Relaxed structures: CsGeBrI2

One point defect at a time was put into CsGeBrI2: Ge vacancy; I-on-Ge antisite; Cs vacancy. The perfect cell has 30 atoms. Its lattice was held, and the atoms relaxed.

CsGeBrI2 (P1), relaxed in PBEsol:
30
Lattice="0.1221 8.2505 -5.5749 8.371 -0.0001 -5.3927 -3.8803 -4.1255 -11.2412" pbc="T T T"
I 2.504 2.069 -19.425
Cs 0.379 0.012 -16.712
Br 0.429 4.121 -16.696
Br 4.554 -0.004 -16.605
Cs 4.504 4.138 -16.621
Ge 0.446 4.08 -14.174
Ge 4.57 -0.046 -14.083
I -1.745 2.092 -13.962
I -1.743 -2.056 -13.941
I 2.379 -2.033 -13.871
I 2.382 2.069 -13.85
I 6.506 6.195 -13.759
Cs -3.867 -4.113 -11.228
Cs 0.257 0.013 -11.137
Br 0.307 4.121 -11.121
Br 4.432 -0.004 -11.03
Cs 4.381 4.138 -11.046
Ge 0.324 4.08 -8.599
Ge 4.448 -0.046 -8.508
Ge 4.448 8.205 -8.508
I -1.865 -2.056 -8.366
I -1.867 2.092 -8.387
I 2.257 -2.033 -8.296
I 2.26 2.069 -8.275
I 2.257 6.218 -8.296
I 6.381 2.092 -8.205
Cs 0.135 0.013 -5.562
Br 4.31 -0.004 -5.455
Br 0.185 4.121 -5.546
Ge 0.201 4.08 -3.024

A neutral Ge vacancy in CsGeBrI2 (P1), 30-atom cell, relaxed in PBEsol:
29
Lattice="0.1221 8.2505 -5.5749 8.371 -0.0001 -5.3927 -3.8803 -4.1255 -11.2412" pbc="T T T"
Br 4.51 -0.012 -16.838
Br 0.437 4.171 -16.571
Cs 4.609 4.152 -16.607
Ge 0.48 4.155 -14.051
I -1.73 2.077 -14.005
I 2.379 -2.038 -13.921
I 2.396 2.076 -13.925
I 2.365 6.154 -13.854
I 6.581 6.121 -13.817
Ge 4.546 -0.028 -13.606
Br 4.438 -0.017 -11.17
Cs 0.288 0.094 -11.126
Cs 4.412 4.119 -11.077
Br 0.24 4.083 -11.044
I -1.857 -2.05 -8.43
I -1.863 2.06 -8.433
Ge 0.271 4.159 -8.384
I 2.23 2.103 -8.336
I 6.451 2.12 -8.288
I 2.261 6.19 -8.33
I 6.378 6.192 -8.241
Br 0.192 4.152 -5.687
Cs 0.134 0.006 -5.59
Cs 4.188 4.096 -5.55
Cs 0.111 8.168 -5.64
Br 4.342 0.01 -5.42
Ge 4.343 0 -2.984
I 2.126 2.049 -2.746
Ge 0.092 4.01 -2.737

A neutral I-on-Ge antisite in CsGeBrI2 (P1), 30-atom cell, spin-polarized, relaxed in PBEsol:
30
Lattice="0.1221 8.2505 -5.5749 8.371 -0.0001 -5.3927 -3.8803 -4.1255 -11.2412" pbc="T T T"
I 2.548 2.094 -19.375
Ge 0.622 4.076 -19.423
Br 4.578 0.009 -16.825
Cs 4.6 4.187 -16.683
Br 0.341 4.008 -16.568
I -1.72 -2.034 -14.022
Ge -3.664 -0.076 -13.956
I -1.745 2.089 -14.001
Ge 0.426 3.996 -13.967
Ge 4.629 -0.058 -13.906
I 2.359 2.023 -13.912
I 2.247 6.059 -13.884
I 2.376 -2.028 -13.819
I 6.625 6.083 -13.845
Br 4.589 -0.017 -11.461
Cs 0.241 0.069 -11.199
Br 0.251 4.145 -11.184
Cs 4.403 4.181 -11.085
Cs 8.466 8.197 -10.995
I -1.868 -2.091 -8.612
I -1.863 2.09 -8.563
I 2.145 2.2 -8.364
I 4.313 0.017 -8.275
I 6.525 2.226 -8.337
Ge 0.255 4.191 -8.338
I 2.253 6.221 -8.314
Br 0.138 4.165 -5.703
Cs 0.1 -0.024 -5.642
Cs 4.232 4.142 -5.497
Br 4.363 -0.015 -5.074

A neutral Cs vacancy in CsGeBrI2 (P1), 30-atom cell, relaxed in PBEsol:
29
Lattice="0.1221 8.2505 -5.5749 8.371 -0.0001 -5.3927 -3.8803 -4.1255 -11.2412" pbc="T T T"
Cs 0.388 0.015 -16.665
Br 0.535 3.892 -16.667
Br 4.341 0.07 -16.594
Cs 4.501 4.145 -16.64
Ge 0.449 3.968 -14.185
Ge 4.555 -0.109 -14.127
I -1.777 2.148 -13.974
I 2.411 -2.035 -13.851
I -1.744 -2.035 -13.835
I 6.474 2.137 -13.798
I 2.355 2.053 -13.705
I 6.55 6.269 -13.594
Cs -3.838 -4.03 -11.208
Cs 4.344 4.149 -11.056
Br 0.216 4.319 -11.118
Br 4.622 -0.106 -11.02
Ge 0.258 4.015 -8.659
Ge 4.394 -0.126 -8.556
I -1.833 -2.008 -8.513
Ge 4.434 8.191 -8.5
I 6.359 6.198 -8.373
I 2.289 -2.049 -8.327
I 2.318 2.155 -8.343
I 2.252 6.25 -8.277
I 6.387 2.12 -8.205
Cs 0.176 0.05 -5.597
Br 0.287 3.995 -5.494
Br 4.187 0.097 -5.414
Ge 0.233 4.015 -2.996
